Relaxed point defects in TiSeTe (P21/m)

Each is one defect in a periodic cell, named by the atoms that it adds and removes. Nearby atoms may have rearranged, and its site needn't be the most stable one. Unless it was free, the lattice is the bulk crystal's, which may come from another functional.

One Se vacancy (Se15Te16Ti16), relaxed in r2SCAN+rVV10:
47
Lattice="-6.1196 7.2962 -6.5056 -6.1196 -7.2962 -6.5056 -0.4724 -29.1848 13.0237" pbc="T T T"
Se -9.83 -8.228 -7.989
Se -9.83 -4.54 -7.989
Ti -10.751 -10.096 -6.479
Ti -7.869 -8.243 -6.438
Ti -7.869 -4.525 -6.438
Ti -7.759 -0.895 -6.43
Se -8.803 -6.384 -4.975
Se -8.737 -13.68 -4.948
Se -8.759 -10.027 -4.932
Te -5.55 -8.154 -4.824
Te -5.55 -4.615 -4.824
Te -5.578 -0.928 -4.765
Te -5.578 2.752 -4.765
Te -6.8 -17.463 -1.798
Te -6.8 -9.898 -1.798
Te -6.921 -13.68 -1.658
Te -6.865 -6.384 -1.696
Se -10.081 -22.788 -1.503
Se -10.081 -19.165 -1.503
Se -3.704 -8.202 -1.472
Se -3.704 -4.567 -1.472
Ti -7.873 -15.787 -0.164
Ti -11.013 -24.634 -0.027
Ti -4.685 -13.68 -0.03
Ti -4.631 -9.969 0.026
Ti -4.652 -6.384 0.033
Ti -8.068 -22.73 0.054
Ti -8.068 -19.223 0.054
Ti -1.639 -4.578 0.075
Se -8.959 -24.637 1.488
Se -9.027 -20.977 1.556
Se -2.639 -10.037 1.573
Te -5.924 -15.492 1.688
Te -5.924 -11.868 1.688
Te -5.828 -22.789 1.754
Te -5.828 -19.164 1.754
Te -7.266 -20.977 4.724
Te -7.122 -31.909 4.832
Te -7.146 -28.273 4.804
Te -7.122 -24.636 4.832
Se -3.914 -22.737 5.076
Se -3.914 -19.216 5.076
Ti -5.235 -20.977 6.307
Ti -1.753 -18.869 6.341
Ti -4.939 -28.273 6.483
Ti -4.894 -24.616 6.478
Se -2.84 -24.612 7.994
